Relaxed structures: P-3m1 Hf2N2S(01-11) on P3221 SiO2(10-10)

3 cells of Hf2N2S(01-11) on 3 of SiO2(10-10), with [1-213] along [1-21-3]; the film is strained by +4.3% and −0.9% in the plane and −1.9% along its normal. The learned potential PET-MAD placed the film on the substrate, for up to three pairs of terminations. DFT then relaxed up to 6 Å on each side of the interface, with the rest of the substrate held and the rest of the film rigid, and the same atoms of each slab alone.

The interface (48 Hf, 48 N, 90 O, 24 S and 45 Si atoms), relaxed in r2SCAN+rVV10:
255
Lattice="4.874 5.3827 0 -9.748 5.3827 0 0 0 56" pbc="T T F"
O -5.275 4.505 6.58
O -0.401 4.505 6.58
O -5.275 9.888 6.58
Si -4.905 3.753 7.832
Si -0.031 3.753 7.832
Si -4.905 9.136 7.832
O -0.739 2.419 8.373
O -5.613 7.802 8.373
O -0.739 7.802 8.373
O -3.799 4.196 8.927
O 1.075 4.196 8.927
O -3.799 9.578 8.927
O -7.62 6.56 9.518
O -2.746 6.56 9.518
O 2.128 6.56 9.518
Si -1.279 1.794 9.763
Si -6.153 7.177 9.763
Si -1.279 7.177 9.763
Si -8.588 5.38 10.039
Si -3.714 5.38 10.039
Si 1.16 5.38 10.039
O -0.319 0.599 10.27
O -5.193 5.982 10.27
O -0.319 5.982 10.27
O -1.312 2.972 10.866
O -6.186 8.355 10.866
O -1.312 8.355 10.866
O -8.052 4.76 11.422
O -3.178 4.76 11.422
O 1.696 4.76 11.422
Si -2.255 3.579 12.026
Si 2.619 3.579 12.026
Si -2.255 8.961 12.026
O -3.198 2.396 12.59
O 1.676 2.396 12.59
O -3.198 7.778 12.59
O -6.204 4.193 13.191
O -1.33 4.193 13.191
O 3.544 4.193 13.191
O -0.345 1.19 13.759
O -5.219 6.573 13.759
O -0.345 6.573 13.759
Si 1.132 1.794 13.985
Si -3.742 7.177 13.985
Si 1.132 7.177 13.985
Si -6.179 5.383 14.285
Si -1.305 5.383 14.285
Si 3.569 5.383 14.285
O -7.656 5.987 14.511
O -2.782 5.987 14.511
O 2.092 5.987 14.511
O -3.767 2.984 15.079
O 1.107 2.984 15.079
O -3.767 8.367 15.079
O -5.636 4.779 15.677
O -0.762 4.779 15.677
O 4.112 4.779 15.677
Si -4.701 3.589 16.245
Si 0.173 3.589 16.245
Si -4.701 8.971 16.245
O -0.762 2.398 16.814
O -5.636 7.781 16.814
O -0.762 7.781 16.814
O -3.767 4.193 17.412
O 1.107 4.193 17.412
O -3.767 9.575 17.412
O -7.656 6.573 17.98
O -2.782 6.573 17.98
O 2.092 6.573 17.98
Si -1.305 1.794 18.206
Si -6.179 7.177 18.206
Si -1.305 7.177 18.206
Si -8.616 5.383 18.506
Si -3.742 5.383 18.506
Si 1.132 5.383 18.506
O -0.345 0.604 18.732
O -5.219 5.987 18.732
O -0.345 5.987 18.732
O -1.33 2.984 19.3
O -6.204 8.367 19.3
O -1.33 8.367 19.3
O -8.073 4.779 19.898
O -3.199 4.779 19.898
O 1.675 4.779 19.898
Si -2.264 3.589 20.466
Si 2.61 3.589 20.466
Si -2.264 8.971 20.466
O -3.199 2.398 21.035
O 1.675 2.398 21.035
O -3.199 7.781 21.035
O -6.204 4.193 21.633
O -1.33 4.193 21.633
O 3.544 4.193 21.633
O -0.345 1.19 22.201
O -5.219 6.573 22.201
O -0.345 6.573 22.201
Si 1.132 1.794 22.427
Si -3.742 7.177 22.427
Si 1.132 7.177 22.427
Si -6.169 5.386 22.727
Si -1.315 5.382 22.724
Si 3.574 5.384 22.73
O -2.794 5.976 22.924
O 2.089 5.979 22.948
O -7.644 5.997 22.964
O 0.983 2.936 23.534
O -3.75 2.989 23.543
O -3.712 8.397 23.499
O -0.845 4.728 24.121
O 4.146 4.784 24.117
O -5.561 4.852 24.122
Si -0.089 3.398 24.649
Si -4.706 3.609 24.695
Si -4.583 9.049 24.689
O -1.161 2.235 25.072
O -0.869 7.828 25.084
O -5.456 7.834 25.313
O -3.59 9.764 25.778
O 0.886 3.81 25.863
O -2.803 6.36 25.879
O -3.948 4.064 26.059
Si -1.423 7.057 26.368
Si -1.508 1.673 26.592
O -7.442 6.752 26.705
O -0.404 5.902 26.838
O 2.154 5.959 26.83
Si -5.964 7.425 26.786
Si -3.585 5.402 26.908
Si -8.486 5.517 26.933
O -0.161 0.856 26.991
Si 0.869 4.927 27.008
O -5.039 6.132 27.301
O -1.742 2.985 27.469
O -1.75 7.939 27.666
O -5.787 8.751 27.694
N 0.669 4.164 28.538
N -2.901 5.417 28.498
S -8.084 4.818 28.927
Hf -1.613 3.908 29.262
Hf -1.934 7.212 29.501
Hf 1.47 2.274 29.609
S -4.317 2.932 29.607
Hf -4.899 5.724 29.573
N -6.387 7.077 29.552
S -1.098 1.221 29.738
Hf -5.41 8.892 29.696
Hf 1.306 5.668 29.876
N -0.768 5.657 30.314
N -3.881 7.388 30.294
N 2.37 3.975 30.519
N -1.944 3.553 31.455
N 1.253 1.723 31.603
N -5.189 5.259 31.555
Hf -0.759 1.943 32.217
Hf -3.935 3.656 32.192
Hf -7.175 5.546 32.235
S -1.685 8.066 32.244
S -4.841 9.75 32.251
Hf -1.061 5.224 32.376
S 1.541 6.267 32.394
Hf -4.216 7.019 32.414
Hf 2.207 3.434 32.503
N 0.179 3.651 33.135
N -3.038 5.41 33.121
N -6.257 7.199 33.124
N -0.909 1.425 34.255
N -4.158 3.219 34.255
N -7.408 5.013 34.255
Hf 1.948 6.986 34.944
Hf -1.302 8.78 34.944
Hf -4.551 10.575 34.944
S 2.597 4.166 35.054
S -0.652 5.961 35.054
S -3.902 7.755 35.054
Hf 0.001 3.141 35.163
Hf -3.248 4.935 35.163
Hf -6.498 6.729 35.163
N 1.233 1.525 35.853
N -2.016 3.32 35.853
N -5.265 5.114 35.853
N 1.724 6.514 36.986
N -1.525 8.308 36.986
N -4.774 10.103 36.986
Hf 2.956 4.899 37.675
Hf -0.293 6.693 37.675
Hf -3.542 8.487 37.675
S 0.356 3.873 37.785
S -2.893 5.667 37.785
S -6.142 7.461 37.785
Hf -2.24 2.847 37.894
Hf -5.489 4.641 37.894
Hf -8.738 6.436 37.894
N -1.007 1.232 38.584
N -4.257 3.026 38.584
N -7.506 4.82 38.584
N 2.733 4.426 39.717
N -0.516 6.221 39.717
N -3.766 8.015 39.717
Hf 0.716 4.605 40.405
Hf -2.534 6.399 40.405
Hf -5.783 8.194 40.405
S 1.365 1.785 40.516
S -1.884 3.58 40.516
S -5.134 5.374 40.516
Hf -1.231 0.76 40.625
Hf -4.48 2.554 40.625
Hf -7.73 4.348 40.625
N 1.626 6.321 41.315
N -1.623 8.116 41.315
N -4.873 9.91 41.315
N 0.492 4.133 42.447
N -2.757 5.927 42.447
N -6.006 7.722 42.447
Hf 1.724 2.518 43.136
Hf -1.525 4.312 43.136
Hf -4.774 6.106 43.136
S -0.876 1.492 43.246
S -4.125 3.286 43.246
S -7.374 5.08 43.246
Hf 1.402 5.849 43.356
Hf -1.847 7.643 43.356
Hf -5.096 9.437 43.356
N 2.635 4.234 44.046
N -0.615 6.028 44.046
N -3.864 7.822 44.046
N 1.517 2.068 45.178
N -1.732 3.862 45.178
N -4.982 5.656 45.178
Hf -0.495 2.247 45.803
Hf -3.745 4.041 45.803
Hf -6.994 5.836 45.803
S 1.774 6.54 45.934
S -1.475 8.335 45.934
S -4.724 10.129 45.934
Hf 2.425 3.773 46.139
Hf -0.824 5.568 46.139
Hf -4.074 7.362 46.139
N 0.398 3.921 46.821
N -2.852 5.715 46.821
N -6.101 7.51 46.821
N -0.73 1.654 47.763
N -3.98 3.448 47.763
N -7.229 5.243 47.763
Hf -2.744 1.85 48.456
Hf -5.993 3.645 48.456
Hf -9.242 5.439 48.456
Hf 0.136 3.249 48.814
Hf -3.113 5.044 48.814
Hf -6.363 6.838 48.814
S 2.781 4.575 48.864
S -0.468 6.369 48.864
S -3.718 8.164 48.864
N 1.375 1.634 49.439
N -1.875 3.429 49.439
N -5.124 5.223 49.439

The strained slab of P-3m1 Hf2N2S(01-11) alone (48 Hf, 48 N and 24 S atoms), relaxed in r2SCAN+rVV10:
120
Lattice="4.874 5.3827 0 -9.748 5.3827 0 0 0 33.6" pbc="T T F"
N 0.355 4.025 6.518
N -2.894 5.819 6.517
N -6.144 7.614 6.518
S -1.052 1.077 7.046
S -4.301 2.871 7.046
S -7.551 4.665 7.046
Hf 1.602 2.42 7.136
Hf -1.647 4.214 7.136
Hf -4.897 6.009 7.136
Hf 1.231 5.609 7.484
Hf -2.018 7.404 7.484
Hf -5.267 9.198 7.484
N 2.466 4.011 8.175
N -0.783 5.806 8.175
N -4.032 7.6 8.175
N 1.322 1.743 9.125
N -1.927 3.537 9.125
N -5.176 5.331 9.125
Hf -0.697 1.905 9.817
Hf -3.946 3.699 9.817
Hf -7.195 5.493 9.817
S 1.584 6.3 10.013
S -1.665 8.094 10.013
S -4.914 9.889 10.013
Hf 2.224 3.428 10.139
Hf -1.025 5.222 10.139
Hf -4.275 7.016 10.139
N 0.212 3.607 10.773
N -3.038 5.402 10.773
N -6.287 7.196 10.773
N -0.904 1.436 11.905
N -4.154 3.23 11.905
N -7.403 5.025 11.905
Hf -2.922 1.615 12.593
Hf -6.171 3.409 12.593
Hf -9.421 5.203 12.593
S 2.602 4.178 12.704
S -0.648 5.972 12.704
S -3.897 7.766 12.704
Hf 0.005 3.152 12.813
Hf -3.244 4.946 12.813
Hf -6.493 6.741 12.813
N 1.238 1.537 13.503
N -2.012 3.331 13.503
N -5.261 5.125 13.503
N 1.729 6.526 14.635
N -1.52 8.32 14.635
N -4.77 10.114 14.635
Hf 2.961 4.91 15.324
Hf -0.288 6.704 15.324
Hf -3.538 8.498 15.324
S 0.361 3.884 15.434
S -2.888 5.679 15.434
S -6.138 7.473 15.434
Hf -2.235 2.859 15.543
Hf -5.485 4.653 15.543
Hf -8.734 6.447 15.543
N -1.003 1.243 16.233
N -4.252 3.038 16.233
N -7.502 4.832 16.233
N 2.738 4.438 17.366
N -0.512 6.232 17.366
N -3.761 8.026 17.366
Hf 0.72 4.617 18.055
Hf -2.529 6.411 18.055
Hf -5.778 8.205 18.055
S 1.37 1.797 18.165
S -1.88 3.591 18.165
S -5.129 5.385 18.165
Hf -1.227 0.771 18.274
Hf -4.476 2.565 18.274
Hf -7.725 4.359 18.274
N 1.631 6.333 18.964
N -1.619 8.127 18.964
N -4.868 9.921 18.964
N 0.497 4.144 20.097
N -2.752 5.939 20.097
N -6.002 7.733 20.097
Hf 1.729 2.529 20.786
Hf -1.52 4.323 20.786
Hf -4.77 6.117 20.786
S -0.871 1.503 20.896
S -4.12 3.298 20.896
S -7.37 5.092 20.896
Hf 1.407 5.86 21.005
Hf -1.843 7.655 21.005
Hf -5.092 9.449 21.005
N 2.639 4.245 21.695
N -0.61 6.039 21.695
N -3.859 7.834 21.695
N 1.522 2.079 22.828
N -1.728 3.874 22.828
N -4.977 5.668 22.828
Hf -0.491 2.259 23.452
Hf -3.74 4.053 23.452
Hf -6.989 5.847 23.452
S 1.779 6.552 23.584
S -1.471 8.346 23.584
S -4.72 10.14 23.584
Hf 2.43 3.785 23.789
Hf -0.82 5.579 23.789
Hf -4.069 7.373 23.789
N 0.402 3.933 24.471
N -2.847 5.727 24.471
N -6.096 7.521 24.471
N -0.726 1.666 25.413
N -3.975 3.46 25.413
N -7.224 5.254 25.413
Hf -2.739 1.862 26.105
Hf -5.989 3.656 26.105
Hf -9.238 5.45 26.105
Hf 0.141 3.261 26.463
S 2.786 4.587 26.514
Hf -3.109 5.055 26.463
S -0.464 6.381 26.514
Hf -6.358 6.849 26.463
S -3.713 8.175 26.514
N 1.379 1.646 27.089
N -1.87 3.44 27.089
N -5.12 5.234 27.089

The interface (48 Hf, 48 N, 90 O, 24 S and 45 Si atoms), relaxed in r2SCAN+rVV10:
255
Lattice="4.874 5.3827 0 -9.748 5.3827 0 0 0 56" pbc="T T F"
O -3.89 3.945 6.962
O 0.984 3.945 6.962
O -3.89 9.328 6.962
O -6.995 6.143 7.2
O -2.121 6.143 7.2
O 2.753 6.143 7.2
Si -8.28 5.165 7.751
Si -3.406 5.165 7.751
Si 1.468 5.165 7.751
Si -1.035 1.584 7.969
Si -5.91 6.967 7.969
Si -1.035 6.967 7.969
O 0.406 1.032 8.058
O -4.468 6.415 8.058
O 0.406 6.415 8.058
O -1.316 2.802 8.913
O -6.19 8.185 8.913
O -1.316 8.185 8.913
O -7.778 4.863 9.316
O -2.904 4.863 9.316
O 1.97 4.863 9.316
Si -2.238 3.586 10.011
Si 2.636 3.586 10.011
Si -2.238 8.969 10.011
O -3.248 2.47 10.586
O 1.626 2.47 10.586
O -3.248 7.852 10.586
O -6.176 4.16 11.197
O -1.302 4.16 11.197
O 3.572 4.16 11.197
O -0.342 1.18 11.72
O -5.216 6.563 11.72
O -0.342 6.563 11.72
Si 1.129 1.802 11.965
Si -3.745 7.185 11.965
Si 1.129 7.185 11.965
Si -6.179 5.383 12.266
Si -1.305 5.383 12.266
Si 3.569 5.383 12.266
O -7.656 5.987 12.492
O -2.782 5.987 12.492
O 2.092 5.987 12.492
O -3.767 2.984 13.06
O 1.107 2.984 13.06
O -3.767 8.367 13.06
O -5.636 4.779 13.658
O -0.762 4.779 13.658
O 4.112 4.779 13.658
Si -4.701 3.589 14.226
Si 0.173 3.589 14.226
Si -4.701 8.971 14.226
O -0.762 2.398 14.795
O -5.636 7.781 14.795
O -0.762 7.781 14.795
O -3.767 4.193 15.393
O 1.107 4.193 15.393
O -3.767 9.575 15.393
O -7.656 6.573 15.961
O -2.782 6.573 15.961
O 2.092 6.573 15.961
Si -1.305 1.794 16.187
Si -6.179 7.177 16.187
Si -1.305 7.177 16.187
Si -8.616 5.383 16.487
Si -3.742 5.383 16.487
Si 1.132 5.383 16.487
O -0.345 0.604 16.713
O -5.219 5.987 16.713
O -0.345 5.987 16.713
O -1.33 2.984 17.281
O -6.204 8.367 17.281
O -1.33 8.367 17.281
O -8.073 4.779 17.879
O -3.199 4.779 17.879
O 1.675 4.779 17.879
Si -2.264 3.589 18.448
Si 2.61 3.589 18.448
Si -2.264 8.971 18.448
O -3.199 2.398 19.016
O 1.675 2.398 19.016
O -3.199 7.781 19.016
O -6.204 4.193 19.614
O -1.33 4.193 19.614
O 3.544 4.193 19.614
O -0.345 1.19 20.182
O -5.219 6.573 20.182
O -0.345 6.573 20.182
Si 1.132 1.794 20.408
Si -3.742 7.177 20.408
Si 1.132 7.177 20.408
Si -6.179 5.383 20.708
Si -1.305 5.383 20.708
Si 3.569 5.383 20.708
O -7.656 5.987 20.934
O -2.782 5.987 20.934
O 2.092 5.987 20.934
O -3.767 2.984 21.502
O 1.107 2.984 21.502
O -3.767 8.367 21.502
O -5.647 4.76 22.099
O -0.725 4.789 22.095
O 4.141 4.814 22.1
Si -4.771 3.514 22.649
Si 0.106 3.522 22.665
Si -4.68 8.999 22.659
O -0.96 2.405 23.145
O -0.854 7.686 23.137
O -5.614 7.821 23.199
O -3.887 4.027 23.895
O -7.709 6.643 23.926
O -3.779 9.572 23.86
O 0.924 3.94 23.998
O 2.053 6.25 24.031
O -2.806 6.379 24.349
Si -1.494 1.666 24.476
Si -6.268 7.132 24.482
Si -1.386 7.107 24.557
Si -8.587 5.55 24.728
Si -3.832 5.283 24.914
Si 1.085 5.283 24.881
O -0.328 0.693 25.039
O -5.285 5.968 25.03
O -0.366 5.954 25.082
O -1.639 8.39 25.504
O -1.969 2.608 25.7
O -6.467 8.181 25.698
O -7.689 5.325 26.049
O 1.868 4.907 26.286
O -3.392 4.665 26.358
Si -3.143 3.066 26.721
Si -2.304 9.279 26.665
Si 2.361 3.443 26.836
O 0.329 7.679 26.9
O -3.665 8.71 27.292
O 1.086 2.639 27.36
N -6.238 4.272 28.097
N -2.661 2.834 28.337
N 0.01 0.529 28.736
S -6.253 8.628 28.738
Hf -0.134 8.022 28.882
Hf -3.593 9.752 29.057
S 0.422 5.324 29.161
Hf -5.416 5.841 29.233
Hf 3.028 6.396 29.205
S -2.758 6.815 29.182
Hf 1.038 2.204 29.323
Hf -2.044 4.347 29.555
N -4.224 4.31 29.98
N -7.337 6.002 29.969
N -0.913 2.619 30.181
N -0.468 7.522 31.101
N -3.773 9.248 31.101
N 2.787 5.722 31.168
Hf 0.756 5.921 31.804
Hf -2.479 7.648 31.787
S 1.501 3.029 31.902
S -5.083 6.653 31.881
Hf -5.727 9.502 31.856
Hf -4.477 3.806 32.024
S -1.841 4.863 32.033
Hf -7.655 5.592 32.017
Hf -1.161 2.037 32.134
N 0.088 0.406 32.748
N -3.203 2.233 32.744
N -6.469 4.001 32.725
N 0.566 5.407 33.871
N -2.683 7.201 33.871
N -5.932 8.995 33.871
Hf 1.798 3.791 34.56
Hf -1.451 5.585 34.56
Hf -4.7 7.38 34.56
S -0.802 2.765 34.67
S -4.051 4.56 34.67
S -7.3 6.354 34.67
Hf 4.726 5.328 34.779
Hf 1.476 7.122 34.779
Hf -1.773 8.917 34.779
N 2.709 5.507 35.469
N -0.541 7.301 35.469
N -3.79 9.096 35.469
N 1.575 3.319 36.602
N -1.674 5.113 36.602
N -4.924 6.907 36.602
Hf -0.442 3.498 37.291
Hf -3.692 5.292 37.291
Hf -6.941 7.086 37.291
S 0.207 0.678 37.401
S -3.042 2.472 37.401
S -6.292 4.266 37.401
Hf 2.485 5.035 37.51
Hf -0.764 6.829 37.51
Hf -4.014 8.623 37.51
N 0.468 5.214 38.2
N -2.781 7.008 38.2
N -6.031 8.802 38.2
N -0.666 3.026 39.333
N -3.915 4.82 39.333
N -7.164 6.614 39.333
Hf 0.566 1.41 40.021
Hf -2.683 3.204 40.021
Hf -5.932 4.998 40.021
S 2.84 5.767 40.132
S -0.409 7.561 40.132
S -3.658 9.356 40.132
Hf 0.244 4.741 40.241
Hf -3.005 6.536 40.241
Hf -6.254 8.33 40.241
N 1.477 3.126 40.931
N -1.773 4.92 40.931
N -5.022 6.715 40.931
N 0.343 0.938 42.063
N -2.906 2.732 42.063
N -6.156 4.526 42.063
Hf -1.674 1.117 42.752
Hf -4.924 2.911 42.752
Hf -8.173 4.705 42.752
S 0.6 5.474 42.862
S -2.65 7.268 42.862
S -5.899 9.062 42.862
Hf 1.253 2.654 42.972
Hf -1.996 4.448 42.972
Hf -5.246 6.242 42.972
N -0.764 2.833 43.662
N -4.013 4.627 43.662
N -7.263 6.421 43.662
N 2.992 6.05 44.794
N -0.257 7.844 44.794
N -3.506 9.638 44.794
Hf 0.98 6.229 45.419
Hf -2.269 8.023 45.419
Hf -5.518 9.817 45.419
S 1.625 3.345 45.55
S -1.624 5.139 45.55
S -4.874 6.934 45.55
Hf -0.974 2.372 45.755
Hf -4.223 4.167 45.755
Hf -7.472 5.961 45.755
N 0.248 0.726 46.437
N -3.001 2.52 46.437
N -6.25 4.314 46.437
N 0.745 5.636 47.379
N -2.504 7.43 47.379
N -5.754 9.225 47.379
Hf 1.981 4.038 48.072
Hf -1.268 5.832 48.072
Hf -4.518 7.626 48.072
Hf -0.013 0.054 48.43
Hf -3.263 1.849 48.43
Hf -6.512 3.643 48.43
S -0.618 3.174 48.48
S -3.867 4.969 48.48
S -7.116 6.763 48.48
N 2.85 5.616 49.055
N -0.399 7.41 49.055
N -3.649 9.205 49.055
